Relaxed point defects in SbAs2P2In5 (C2)

Each is one defect in a periodic cell, named by the atoms that it adds and removes. Nearby atoms may have rearranged, and its site needn't be the most stable one. Unless it was free, the lattice is the bulk crystal's, which may come from another functional.

One P vacancy (As10In25P9Sb5, charge -3), relaxed in r2SCAN+rVV10:
49
Lattice="-6.7817 0 6.8025 -6.7966 0 -6.8172 -6.7892 -15.23 -0.0074" pbc="T T T"
As -9.515 -9.143 -5.434
As -9.489 -3.079 -5.418
In -7.459 -1.56 -4.661
P -12.201 -12.24 -4.063
P -5.432 -3.033 -4.068
In -10.194 -10.763 -3.426
In -10.166 -4.595 -3.38
P -15.016 -15.151 -2.838
P -8.184 -12.167 -2.763
P -8.173 -6.111 -2.752
In -12.914 -7.661 -2.212
In -6.16 -4.589 -2.15
In -12.903 -13.828 -2.119
As -10.922 -2.888 -1.508
As -10.88 -9.137 -1.445
As -4.092 -0.072 -1.228
In -8.878 -13.601 -0.751
In -15.676 -10.647 -0.757
In -8.885 -1.329 -0.757
In -8.905 -7.521 -0.748
Sb -6.757 -9.144 0.012
Sb -13.568 -6.075 -0.015
Sb -6.67 -2.884 0.016
Sb -13.619 -12.342 0.171
In -11.473 -4.32 0.649
In -18.239 -13.635 0.675
In -11.501 -10.593 0.69
In -4.661 -7.457 0.75
As -9.489 -12.143 1.371
As -9.567 -6.083 1.36
In -4.597 -1.176 1.377
As -16.196 -15.145 1.459
In -7.494 -4.598 2.07
In -7.43 -10.773 2.193
In -14.219 -7.713 2.172
In -13.827 -14.061 2.61
P -12.193 -9.18 2.749
P -5.425 -6.039 2.737
In -10.515 -13.996 3.032
In -10.181 -7.708 3.387
In -10.219 -1.535 3.417
P -8.25 -3.094 3.996
In -6.213 -1.432 4.001
P -8.144 -9.156 4.067
In -12.88 -10.812 4.65
As -10.799 -12.299 5.269
As -10.868 -6.087 5.371
In -8.905 -4.433 6.033
Sb -6.714 -0.115 6.631

One P vacancy (As10In25P9Sb5, charge +1), relaxed in r2SCAN+rVV10:
49
Lattice="-6.7817 0 6.8025 -6.7966 0 -6.8172 -6.7892 -15.23 -0.0074" pbc="T T T"
As -9.523 -9.142 -5.411
In -7.447 -1.676 -4.721
P -12.189 -12.235 -4.071
P -12.213 -6.099 -4.071
P -5.421 -3.079 -4.057
In -10.196 -10.747 -3.427
In -10.164 -4.663 -3.447
P -8.101 -0.075 -2.8
P -8.153 -6.086 -2.745
In -12.844 -13.854 -2.197
In -12.922 -7.677 -2.187
In -6.109 -4.642 -2.153
As -10.864 -3.027 -1.492
As -10.857 -9.14 -1.434
As -4.105 -0.072 -1.19
In -8.893 -13.641 -0.778
In -15.682 -10.54 -0.759
In -8.902 -7.501 -0.757
In -8.871 -1.479 -0.769
Sb -13.537 -12.223 -0.036
Sb -6.778 -9.165 -0.021
Sb -13.622 -6.057 -0.012
Sb -6.685 -2.979 0.06
In -18.272 -13.599 0.694
In -11.466 -10.503 0.735
In -4.673 -7.476 0.735
In -11.488 -4.415 0.693
As -9.495 -12.168 1.328
In -4.825 -1.146 1.285
As -9.539 -6.083 1.368
As -2.822 -2.972 1.418
As -9.608 -0.111 1.413
In -14.474 -13.748 2.076
In -7.469 -4.661 2.137
In -7.416 -10.758 2.191
In -14.236 -7.684 2.172
P -12.197 -9.135 2.753
In -9.97 -13.741 3.358
In -10.172 -7.677 3.388
In -10.234 -1.638 3.525
P -14.947 -12.213 4.034
P -8.154 -9.152 4.039
P -8.132 -3.018 4
In -6.03 -1.515 4.313
In -12.892 -10.77 4.595
As -10.828 -12.23 5.35
As -10.813 -6.069 5.39
In -8.906 -4.342 6.063
Sb -6.726 -0.061 6.658

One P vacancy (As10In25P9Sb5, charge -1), relaxed in r2SCAN+rVV10:
49
Lattice="-6.7817 0 6.8025 -6.7966 0 -6.8172 -6.7892 -15.23 -0.0074" pbc="T T T"
Sb -6.83 -0.011 -6.781
As -9.557 -3.043 -5.401
In -7.455 -1.673 -4.606
P -12.194 -12.187 -4.074
P -12.216 -6.113 -4.066
P -5.429 -3.111 -4.053
In -10.158 -10.759 -3.44
In -10.23 -4.595 -3.379
P -8.096 -0.017 -2.773
P -8.188 -6.044 -2.714
In -12.856 -13.785 -2.159
In -12.928 -7.721 -2.192
In -6.121 -4.59 -2.075
As -11.01 -2.819 -1.561
As -10.798 -15.228 -1.404
As -10.863 -9.172 -1.429
In -8.879 -13.512 -0.771
In -15.667 -10.733 -0.77
In -8.899 -1.399 -0.758
In -8.911 -7.511 -0.74
Sb -6.762 -9.168 -0.041
Sb -13.583 -6.08 -0.024
Sb -6.613 -2.811 0.119
Sb -13.58 -12.427 0.192
In -11.497 -4.334 0.616
In -18.279 -13.565 0.666
In -11.539 -10.57 0.725
In -4.653 -7.509 0.747
In -4.431 -0.957 1.094
As -16.269 -9.174 1.346
As -9.517 -12.13 1.375
As -9.528 -6.027 1.356
As -9.591 -0.014 1.396
In -7.427 -4.602 2.124
In -7.441 -10.747 2.173
In -14.244 -7.661 2.193
In -14.166 -14.243 2.494
P -12.202 -9.124 2.746
In -10.187 -14.113 3.029
In -10.175 -7.668 3.38
In -10.23 -1.628 3.385
P -14.913 -12.211 3.977
P -8.193 -3.054 4.023
P -8.173 -9.186 4.073
In -6.377 -1.215 4.335
In -12.851 -10.818 4.587
As -10.813 -12.392 5.187
As -10.83 -6.078 5.405
In -8.894 -4.392 6.063

One P vacancy (As10In25P9Sb5, charge +2, atomic moments summing to 0.4 μB), loosely relaxed in r2SCAN+rVV10:
49
Lattice="-6.7817 0 6.8025 -6.7966 0 -6.8172 -6.7892 -15.23 -0.0074" pbc="T T T"
As -9.527 -9.134 -5.403
As -9.518 -3.056 -5.394
In -7.428 -1.648 -4.688
P -12.202 -12.197 -4.062
P -12.206 -6.117 -4.066
P -5.417 -3.072 -4.061
In -10.22 -10.7 -3.408
In -10.178 -4.699 -3.435
P -8.159 -6.097 -2.761
P -8.112 -0.048 -2.796
P -8.182 -12.146 -2.744
In -12.866 -13.826 -2.216
In -12.922 -7.7 -2.192
In -6.116 -4.666 -2.187
As -10.804 -3.069 -1.451
As -10.853 -9.115 -1.415
As -4.046 -0.016 -1.37
In -8.905 -13.579 -0.777
In -8.893 -7.484 -0.759
In -8.886 -1.403 -0.773
In -15.669 -10.503 -0.748
Sb -13.518 -12.188 -0.056
Sb -6.783 -9.144 -0.019
Sb -13.584 -6.093 -0.011
Sb -6.788 -3.042 0.019
In -18.263 -13.559 0.723
In -11.47 -10.462 0.745
In -4.674 -7.488 0.738
In -11.464 -4.454 0.731
In -4.66 -1.414 0.791
As -9.51 -12.133 1.331
As -9.528 -6.11 1.388
As -9.589 -0.066 1.391
In -14.571 -13.59 2.053
In -7.419 -10.727 2.175
In -14.243 -7.694 2.173
In -7.452 -4.715 2.151
P -12.2 -9.121 2.757
In -9.869 -13.588 3.434
In -10.171 -7.692 3.399
In -10.211 -1.64 3.436
P -8.155 -9.149 4.037
P -8.202 -3.107 4.002
In -12.894 -10.725 4.597
In -6.182 -1.801 4.74
As -10.84 -12.172 5.394
As -10.845 -6.096 5.39
In -8.91 -4.458 6.062
Sb -13.557 -15.211 6.743

One P vacancy (As10In25P9Sb5, charge -2, atomic moments summing to 0.6 μB), relaxed in r2SCAN+rVV10:
49
Lattice="-6.7817 0 6.8025 -6.7966 0 -6.8172 -6.7892 -15.23 -0.0074" pbc="T T T"
Sb -6.832 -0.003 -6.761
In -7.472 -1.671 -4.6
P -12.189 -12.175 -4.072
P -12.216 -6.11 -4.064
In -10.131 -10.778 -3.431
In -10.226 -4.577 -3.405
P -8.077 -0.011 -2.763
P -8.199 -6.055 -2.733
In -12.833 -13.794 -2.17
In -12.92 -7.721 -2.191
In -6.134 -4.609 -2.095
As -11.002 -2.837 -1.551
As -10.851 -9.177 -1.422
As -3.99 -0.002 -1.417
In -8.877 -13.507 -0.772
In -15.67 -10.698 -0.758
In -8.888 -1.412 -0.772
In -8.909 -7.504 -0.74
Sb -6.77 -9.178 -0.04
Sb -13.597 -6.075 -0.023
Sb -6.622 -2.857 0.088
Sb -13.574 -12.398 0.161
In -11.49 -4.348 0.62
In -18.279 -13.558 0.673
In -11.509 -10.588 0.736
In -4.661 -7.505 0.746
In -4.597 -0.87 1.082
As -9.534 -12.196 1.425
As -16.277 -9.167 1.362
As -9.521 -6.031 1.37
As -2.825 -2.972 1.406
As -9.585 -0.017 1.366
In -7.431 -4.586 2.136
In -7.465 -10.771 2.171
In -14.245 -7.67 2.19
In -14.088 -14.312 2.395
P -12.197 -9.128 2.747
P -12.209 -3.11 2.743
In -10.279 -14.19 3.148
In -10.173 -7.67 3.39
In -10.211 -1.621 3.365
P -14.888 -12.264 3.937
P -8.153 -3.017 4.037
P -8.167 -9.181 4.066
In -6.29 -1.16 4.353
In -12.859 -10.829 4.582
As -10.799 -12.354 5.222
As -10.822 -6.071 5.409
In -8.902 -4.35 6.076

One P vacancy (As10In25P9Sb5, charge -4, atomic moments summing to 0.6 μB), relaxed in r2SCAN+rVV10:
49
Lattice="-6.7817 0 6.8025 -6.7966 0 -6.8172 -6.7892 -15.23 -0.0074" pbc="T T T"
As -9.529 -9.143 -5.431
As -9.548 -3.029 -5.411
In -7.464 -1.567 -4.666
P -12.205 -12.228 -4.077
P -12.221 -6.037 -4.071
P -5.425 -3.041 -4.066
In -10.186 -10.773 -3.422
In -10.164 -4.583 -3.38
P -14.982 -15.167 -2.826
P -8.174 -6.112 -2.755
In -12.919 -7.659 -2.205
In -12.881 -13.83 -2.138
In -6.164 -4.588 -2.145
As -10.915 -2.929 -1.463
As -10.877 -9.133 -1.44
As -4.078 -0.07 -1.258
In -8.881 -13.59 -0.773
In -15.687 -10.622 -0.768
In -8.881 -1.349 -0.766
In -8.901 -7.517 -0.745
Sb -6.758 -9.156 -0.001
Sb -13.586 -6.072 -0.007
Sb -6.66 -2.894 0.023
Sb -13.628 -12.31 0.123
In -18.245 -13.632 0.668
In -11.495 -10.604 0.691
In -11.449 -4.366 0.678
In -4.672 -7.455 0.757
As -16.207 -15.148 1.419
As -9.509 -12.187 1.393
As -9.535 -6.099 1.388
In -4.683 -1.08 1.364
In -7.49 -4.572 2.102
In -7.455 -10.785 2.181
In -14.232 -7.72 2.173
In -13.792 -14.112 2.512
P -12.196 -9.18 2.745
In -10.529 -14.061 3.115
In -10.186 -7.713 3.399
In -10.205 -1.526 3.394
P -14.954 -12.2 3.989
P -8.221 -3.059 4.028
In -6.123 -1.402 4.045
P -8.146 -9.15 4.054
In -12.891 -10.83 4.63
As -10.797 -12.285 5.273
As -10.865 -6.085 5.381
In -8.92 -4.398 6.056
Sb -6.726 -0.102 6.638

One As vacancy (As9In25P10Sb5, charge +3), relaxed in r2SCAN+rVV10:
49
Lattice="-6.7817 0 6.8025 -6.7966 0 -6.8172 -6.7892 -15.23 -0.0074" pbc="T T T"
As -9.543 -9.101 -5.393
As -9.539 -3.051 -5.417
In -7.475 -1.643 -4.649
P -12.218 -6.124 -4.076
P -12.218 -12.151 -4.01
P -5.457 -3.098 -4.05
In -10.206 -4.704 -3.457
In -10.193 -10.684 -3.418
P -14.945 -15.217 -2.82
P -8.194 -6.113 -2.773
P -8.192 -12.146 -2.716
In -12.887 -13.841 -2.213
In -12.907 -7.706 -2.201
In -6.157 -4.725 -2.162
As -10.777 -15.172 -1.425
As -10.863 -9.139 -1.414
As -10.929 -3.122 -1.441
In -8.801 -1.731 -1.151
In -8.915 -7.5 -0.767
In -8.808 -13.557 -0.689
In -15.696 -10.429 -0.734
Sb -13.617 -12.179 -0.094
Sb -6.806 -9.13 0.023
Sb -13.565 -6.114 -0.016
Sb -13.496 -0.056 0
Sb -6.75 -3.067 0.056
In -18.592 -13.205 0.575
In -11.476 -10.522 0.725
In -4.688 -7.472 0.717
In -4.64 -1.368 0.712
In -11.454 -4.493 0.761
As -9.529 -12.168 1.407
As -9.53 -6.128 1.389
In -7.494 -10.711 2.21
In -14.244 -7.696 2.163
In -7.478 -4.746 2.175
In -13.896 -13.484 2.288
P -12.21 -9.134 2.725
P -5.385 -0.018 2.743
In -10.167 -13.78 3.374
In -10.199 -7.697 3.395
In -10.294 -1.921 3.791
P -8.112 -3.092 4.034
P -8.17 -9.107 4.054
In -12.915 -10.66 4.619
In -6.114 -1.604 4.59
As -10.797 -12.105 5.313
As -10.832 -6.083 5.384
In -8.87 -4.476 6.085

One As vacancy (As9In25P10Sb5, charge -3), relaxed in r2SCAN+rVV10:
49
Lattice="-6.7817 0 6.8025 -6.7966 0 -6.8172 -6.7892 -15.23 -0.0074" pbc="T T T"
As -9.528 -9.201 -5.425
In -7.426 -1.528 -4.611
P -12.156 -12.324 -4.16
P -12.184 -6.125 -4.098
In -10.248 -10.796 -3.387
In -10.187 -4.626 -3.439
P -8.153 -6.075 -2.775
P -8.186 -12.163 -2.748
P -8.222 -0.054 -2.633
In -12.891 -13.833 -2.192
In -12.922 -7.685 -2.196
In -6.124 -4.508 -2.195
As -3.959 -0.069 -1.527
As -10.881 -9.149 -1.399
As -10.808 -3.05 -1.436
In -15.632 -10.613 -0.805
In -8.842 -13.619 -0.739
In -8.916 -7.465 -0.746
In -9.294 -1.091 -0.306
Sb -20.154 -15.139 0.033
Sb -6.823 -9.168 -0.004
Sb -13.603 -6.089 0.002
Sb -6.944 -2.885 -0.045
Sb -13.653 -12.383 0.112
In -17.594 -13.767 0.737
In -11.543 -10.616 0.738
In -4.669 -7.533 0.71
In -11.51 -4.369 0.73
In -4.725 -1.339 0.708
As -9.536 -12.212 1.392
As -9.528 -6.044 1.394
As -2.729 -2.986 1.398
In -7.386 -4.62 2.11
In -7.419 -10.845 2.187
In -14.274 -7.721 2.171
In -14.877 -14.07 2.262
P -12.364 -15.192 2.71
P -12.205 -9.138 2.731
P -12.071 -2.905 2.744
In -9.761 -1.38 2.983
In -10.222 -13.838 3.383
In -10.175 -7.677 3.384
P -8.146 -9.15 4.016
P -8.102 -3.108 4.043
In -12.909 -10.762 4.595
In -6.097 -1.616 4.641
As -10.853 -12.172 5.353
As -10.879 -6.063 5.385
In -8.918 -4.411 6.056

One As vacancy (As9In25P10Sb5, charge +1), relaxed in r2SCAN+rVV10:
49
Lattice="-6.7817 0 6.8025 -6.7966 0 -6.8172 -6.7892 -15.23 -0.0074" pbc="T T T"
As -9.519 -9.139 -5.422
As -9.506 -3.023 -5.391
In -7.466 -1.592 -4.55
P -12.154 -12.218 -4.087
P -12.171 -6.076 -4.057
In -10.154 -10.751 -3.414
In -10.156 -4.606 -3.379
P -8.162 -6.093 -2.762
P -15.019 -15.185 -2.728
In -12.94 -13.755 -2.208
In -12.9 -7.695 -2.208
In -6.133 -4.63 -2.177
As -10.83 -15.163 -1.4
As -10.863 -9.164 -1.419
As -10.761 -2.934 -1.352
In -8.841 -13.523 -0.775
In -15.615 -10.519 -0.772
In -8.903 -7.509 -0.747
In -8.889 -1.172 -0.544
Sb -6.773 -9.178 -0.06
Sb -13.612 -12.269 0.044
Sb -13.552 -6.081 -0.015
Sb -6.815 -2.992 0.01
Sb -13.547 -0.039 0.023
In -18.252 -13.547 0.651
In -11.488 -10.557 0.744
In -4.666 -7.485 0.731
In -11.444 -4.411 0.723
In -4.666 -1.392 0.765
As -9.506 -12.178 1.381
As -9.524 -6.099 1.399
In -14.676 -14.129 1.94
In -7.425 -10.757 2.143
In -7.436 -4.687 2.143
In -14.24 -7.704 2.164
P -12.345 -15.206 2.683
P -12.161 -3.007 2.746
P -12.199 -9.157 2.751
In -10.268 -13.786 3.331
In -10.18 -7.699 3.406
In -10.148 -1.673 3.591
P -14.963 -12.314 3.89
P -8.134 -9.142 4.013
P -8.085 -3.071 4.037
In -12.938 -10.838 4.55
In -6.058 -1.595 4.606
As -10.789 -12.168 5.353
As -10.836 -6.061 5.395
In -8.884 -4.428 6.075

One As vacancy (As9In25P10Sb5, charge -1), relaxed in r2SCAN+rVV10:
49
Lattice="-6.7817 0 6.8025 -6.7966 0 -6.8172 -6.7892 -15.23 -0.0074" pbc="T T T"
As -9.518 -9.128 -5.431
As -9.513 -3.04 -5.401
In -7.423 -1.584 -4.623
P -12.076 -12.405 -4.242
P -12.197 -6.075 -4.079
In -10.213 -10.801 -3.474
In -10.172 -4.622 -3.39
P -14.967 -15.214 -2.778
P -14.908 -9.202 -2.793
P -8.13 -6.048 -2.735
In -12.907 -13.779 -2.219
In -12.915 -7.688 -2.202
In -6.13 -4.429 -2.157
As -10.843 -15.212 -1.381
As -10.897 -9.211 -1.442
As -10.748 -3.009 -1.353
In -8.931 -13.515 -0.755
In -8.935 -7.515 -0.752
In -15.612 -10.594 -0.746
In -9.264 -0.869 -0.558
Sb -6.79 -9.168 -0.032
Sb -13.544 -6.062 0.004
Sb -7.025 -2.787 0.006
Sb -13.697 -12.45 0.146
In -17.995 -13.937 0.47
In -11.59 -10.617 0.737
In -4.68 -7.476 0.715
In -11.453 -4.358 0.795
In -4.705 -1.408 0.772
As -9.522 -12.134 1.384
As -9.532 -6.106 1.402
In -7.346 -10.845 2.135
In -7.441 -4.632 2.094
In -14.251 -7.669 2.187
In -14.621 -14.293 2.381
P -12.22 -9.151 2.738
P -12.003 -2.82 2.769
P -5.425 -0.037 2.797
In -10.175 -13.776 3.331
In -9.796 -1.256 3.344
In -10.171 -7.723 3.402
P -14.965 -12.232 3.972
P -8.131 -3.104 4.035
In -12.92 -10.802 4.583
In -6.073 -1.714 4.646
As -10.814 -12.17 5.337
As -10.892 -6.037 5.374
In -8.905 -4.445 6.062
Sb -6.827 -0.02 6.757

One As vacancy (As9In25P10Sb5, charge +2, atomic moments summing to 0.4 μB), loosely relaxed in r2SCAN+rVV10:
49
Lattice="-6.7817 0 6.8025 -6.7966 0 -6.8172 -6.7892 -15.23 -0.0074" pbc="T T T"
As -9.535 -9.119 -5.405
As -9.516 -3.04 -5.403
In -7.444 -1.622 -4.643
P -12.207 -6.11 -4.066
P -12.197 -12.158 -4.021
P -5.398 -3.035 -4.048
In -10.165 -10.703 -3.403
In -10.182 -4.687 -3.442
P -14.957 -15.19 -2.829
P -8.168 -6.099 -2.765
In -12.911 -13.786 -2.187
In -12.904 -7.701 -2.191
In -6.123 -4.68 -2.18
As -10.813 -15.167 -1.406
As -10.862 -9.145 -1.406
As -10.879 -3.088 -1.422
In -8.789 -1.621 -1.062
In -8.906 -7.497 -0.755
In -8.853 -13.526 -0.724
In -15.644 -10.479 -0.739
Sb -13.616 -12.231 0.008
Sb -6.794 -9.151 -0.008
Sb -13.568 -6.093 -0.01
Sb -6.738 -3.059 0.048
Sb -13.536 -0.04 -0.027
In -18.506 -13.308 0.613
In -11.483 -10.538 0.745
In -4.685 -7.484 0.73
In -11.455 -4.463 0.764
In -4.637 -1.366 0.751
As -9.521 -12.166 1.413
As -9.528 -6.116 1.399
In -14.34 -13.842 2.181
In -7.47 -10.718 2.195
In -14.246 -7.699 2.168
In -7.467 -4.719 2.183
P -12.24 -15.22 2.719
P -12.209 -9.14 2.74
In -10.22 -13.778 3.364
In -10.192 -7.7 3.402
In -10.186 -1.73 3.631
P -14.957 -12.193 4.029
P -8.106 -3.075 4.044
P -8.158 -9.118 4.051
In -12.915 -10.731 4.593
In -6.081 -1.609 4.576
As -10.787 -12.127 5.34
As -10.831 -6.083 5.393
In -8.886 -4.45 6.078

One As vacancy (As9In25P10Sb5, charge -2, atomic moments summing to 0.5 μB), relaxed in r2SCAN+rVV10:
49
Lattice="-6.7817 0 6.8025 -6.7966 0 -6.8172 -6.7892 -15.23 -0.0074" pbc="T T T"
As -9.53 -9.158 -5.427
As -9.506 -3.014 -5.413
In -7.409 -1.546 -4.649
P -12.134 -12.351 -4.199
P -12.189 -6.097 -4.091
In -10.241 -10.799 -3.437
In -10.173 -4.624 -3.417
P -8.132 -6.056 -2.756
P -8.191 -0.014 -2.742
In -12.915 -13.79 -2.208
In -12.918 -7.683 -2.2
In -6.112 -4.46 -2.179
As -10.895 -9.184 -1.421
As -10.763 -3.024 -1.401
As -4.023 -0.002 -1.416
In -15.642 -10.602 -0.775
In -8.925 -7.494 -0.755
In -8.882 -13.559 -0.74
In -9.228 -0.967 -0.481
Sb -20.259 -15.171 -0.029
Sb -6.812 -9.176 -0.024
Sb -13.56 -6.071 0.008
Sb -6.971 -2.846 -0.02
Sb -13.706 -12.428 0.137
In -17.762 -13.867 0.639
In -11.587 -10.623 0.737
In -4.684 -7.504 0.708
In -11.461 -4.357 0.757
In -4.709 -1.383 0.754
As -9.54 -12.166 1.388
As -9.529 -6.083 1.397
In -7.418 -4.631 2.1
In -7.398 -10.833 2.171
In -14.265 -7.694 2.179
In -14.777 -14.233 2.314
P -12.221 -9.15 2.736
P -12.017 -2.846 2.748
P -5.509 0.001 2.75
In -9.79 -1.311 3.262
In -10.206 -13.806 3.352
In -10.179 -7.705 3.395
P -14.983 -12.217 3.994
P -8.135 -9.168 4.029
P -8.101 -3.113 4.048
In -12.927 -10.801 4.582
In -6.074 -1.659 4.644
As -10.842 -12.182 5.348
As -10.883 -6.051 5.375
In -8.905 -4.439 6.063

One As vacancy (As9In25P10Sb5, charge -4, atomic moments summing to 0.5 μB), relaxed in r2SCAN+rVV10:
49
Lattice="-6.7817 0 6.8025 -6.7966 0 -6.8172 -6.7892 -15.23 -0.0074" pbc="T T T"
As -9.536 -9.194 -5.43
In -7.43 -1.538 -4.624
P -12.177 -12.294 -4.152
P -12.203 -6.12 -4.087
P -5.358 -2.973 -4.036
In -10.232 -10.813 -3.4
In -10.209 -4.609 -3.411
P -8.187 -6.101 -2.77
P -8.164 -0.055 -2.64
In -12.868 -13.82 -2.187
In -12.928 -7.699 -2.196
In -6.171 -4.547 -2.183
As -3.96 -0.072 -1.528
As -10.874 -9.156 -1.41
As -4.101 -6.049 -1.41
As -10.77 -3 -1.408
In -8.845 -13.619 -0.77
In -15.66 -10.621 -0.809
In -8.92 -7.482 -0.734
In -9.198 -1.015 -0.247
Sb -20.18 -15.14 0.021
Sb -6.812 -9.178 -0.017
Sb -13.603 -6.086 -0.009
Sb -6.927 -2.905 -0.031
Sb -13.64 -12.344 0.097
In -11.538 -10.609 0.736
In -4.677 -7.521 0.715
In -11.513 -4.356 0.722
In -4.711 -1.33 0.712
In -17.621 -13.839 0.833
As -9.529 -12.21 1.382
As -9.536 -6.04 1.396
As -2.736 -2.999 1.4
In -7.406 -4.6 2.14
In -14.786 -14.163 2.175
In -7.431 -10.827 2.196
In -14.277 -7.72 2.163
P -12.266 -15.184 2.732
P -12.207 -9.132 2.733
In -9.884 -1.332 2.897
In -10.156 -13.839 3.41
In -10.189 -7.66 3.394
P -14.954 -12.205 3.993
P -8.172 -9.138 4.019
P -8.14 -3.042 4.024
In -12.908 -10.797 4.579
In -6.084 -1.604 4.635
As -10.866 -12.208 5.393
In -8.909 -4.383 6.034

One Sb vacancy (As10In25P10Sb4, charge +3), relaxed in r2SCAN+rVV10:
49
Lattice="-6.7817 0 6.8025 -6.7966 0 -6.8172 -6.7892 -15.23 -0.0074" pbc="T T T"
As -9.526 -9.137 -5.428
In -7.552 -1.894 -4.329
P -12.213 -6.109 -4.069
P -12.234 -12.169 -4.015
In -10.187 -10.677 -3.413
In -10.185 -4.701 -3.43
P -14.908 -15.209 -2.813
P -8.157 -6.101 -2.782
In -12.86 -13.805 -2.153
In -12.911 -7.724 -2.209
In -6.109 -4.699 -2.175
As -10.845 -9.129 -1.403
As -10.804 -3.058 -1.404
As -3.987 -0.023 -1.385
In -9.178 -13.288 -0.832
In -15.673 -10.515 -0.773
In -8.9 -7.471 -0.767
In -8.864 -1.38 -0.787
Sb -13.577 -12.189 -0.012
Sb -6.79 -9.116 -0.009
Sb -13.575 -6.136 -0.022
Sb -6.787 -3.058 -0.014
In -11.484 -10.507 0.742
In -4.668 -7.477 0.733
In -11.484 -4.495 0.714
In -17.979 -13.288 0.821
In -4.704 -1.381 0.752
As -9.535 -6.107 1.39
As -2.76 -3.053 1.365
As -9.58 -0.022 1.354
As -9.511 -12.171 1.462
In -14.292 -13.805 2.132
In -7.465 -4.711 2.141
In -7.444 -10.694 2.163
In -14.241 -7.722 2.167
P -12.152 -3.077 2.735
P -12.241 -15.214 2.764
P -12.195 -9.14 2.754
In -10.182 -13.831 3.401
In -10.181 -7.698 3.391
In -10.176 -1.592 3.383
P -14.928 -12.176 3.997
P -8.17 -9.138 4.035
P -8.202 -3.08 4.025
In -6.013 -1.91 4.286
In -12.919 -10.697 4.624
As -10.859 -12.176 5.339
As -10.824 -6.098 5.384
In -8.865 -4.493 6.05

One Sb vacancy (As10In25P10Sb4, charge -3), relaxed in r2SCAN+rVV10:
49
Lattice="-6.7817 0 6.8025 -6.7966 0 -6.8172 -6.7892 -15.23 -0.0074" pbc="T T T"
As -9.534 -9.153 -5.417
As -9.37 -2.872 -5.406
In -7.019 -1.307 -5.148
P -12.227 -12.204 -4.057
P -12.182 -6.065 -4.049
In -10.189 -10.798 -3.426
In -10.182 -4.476 -3.406
P -8.071 -0.067 -2.924
P -8.203 -6.081 -2.782
In -12.833 -13.858 -2.182
In -12.927 -7.694 -2.177
In -6.15 -4.634 -2.193
As -10.623 -15.162 -1.364
As -10.859 -9.163 -1.431
As -11.007 -2.869 -1.428
As -17.717 -12.373 -1.32
In -8.147 -13.867 -0.79
In -15.766 -10.635 -0.752
In -8.877 -7.523 -0.774
In -8.931 -1.328 -0.812
Sb -13.582 -12.227 -0.03
Sb -6.785 -9.222 -0.01
Sb -13.582 -6.041 -0.018
Sb -6.778 -2.982 -0.012
In -19.007 -13.891 0.743
In -11.392 -10.649 0.715
In -11.394 -4.388 0.697
In -4.713 -7.504 0.761
In -4.636 -1.313 0.79
As -16.525 -15.171 1.324
As -9.427 -12.367 1.268
As -9.478 -6.096 1.374
In -14.312 -13.85 2.133
In -14.233 -7.704 2.142
In -7.515 -10.824 2.22
In -7.431 -4.604 2.18
P -12.163 -9.165 2.699
P -12.18 -3.079 2.738
P -5.49 -0.053 2.896
In -10.169 -13.821 3.382
In -10.179 -7.678 3.386
In -10.184 -1.602 3.391
P -14.921 -12.183 3.996
P -8.193 -9.166 4.068
P -8.177 -3.055 4.058
In -12.832 -10.818 4.556
In -6.544 -1.278 5.145
As -10.869 -6.1 5.407
In -8.966 -4.38 6.083

One Sb vacancy (As10In25P10Sb4, charge +1), relaxed in r2SCAN+rVV10:
49
Lattice="-6.7817 0 6.8025 -6.7966 0 -6.8172 -6.7892 -15.23 -0.0074" pbc="T T T"
As -9.526 -9.169 -5.387
In -7.533 -1.767 -4.35
P -12.234 -12.23 -4.128
P -12.202 -6.106 -4.073
In -10.186 -10.828 -3.42
In -10.178 -4.668 -3.428
P -14.876 -15.15 -2.751
P -8.159 -6.104 -2.777
P -8.14 -12.228 -2.697
In -12.728 -13.755 -2.151
In -12.909 -7.732 -2.199
In -6.136 -4.653 -2.171
As -10.841 -9.167 -1.454
As -10.809 -3.006 -1.412
As -10.542 -15.123 -1.34
In -8.877 -7.526 -0.768
In -15.727 -10.572 -0.737
In -8.908 -1.284 -0.702
In -8.298 -13.689 -0.55
Sb -13.576 -12.194 -0.008
Sb -6.782 -9.196 -0.013
Sb -13.568 -6.102 -0.024
Sb -6.786 -2.979 -0.018
In -18.923 -13.709 0.526
In -11.428 -10.56 0.703
In -4.685 -7.52 0.729
In -11.47 -4.445 0.719
In -4.666 -1.296 0.691
As -16.633 -15.117 1.309
As -9.468 -12.239 1.371
As -9.508 -6.081 1.37
As -2.745 -2.999 1.379
In -14.442 -13.759 2.129
In -7.431 -4.661 2.132
In -7.483 -10.747 2.24
In -14.238 -7.728 2.152
P -12.286 -15.155 2.715
P -12.164 -9.135 2.702
P -12.157 -3.032 2.747
In -10.187 -13.742 3.399
In -10.177 -7.667 3.388
In -10.179 -1.497 3.389
P -8.196 -3.034 4.013
P -8.195 -9.134 4.08
In -6.024 -1.797 4.308
In -12.861 -10.753 4.543
As -10.9 -12.253 5.438
As -10.838 -6.07 5.399
In -8.868 -4.442 6.05
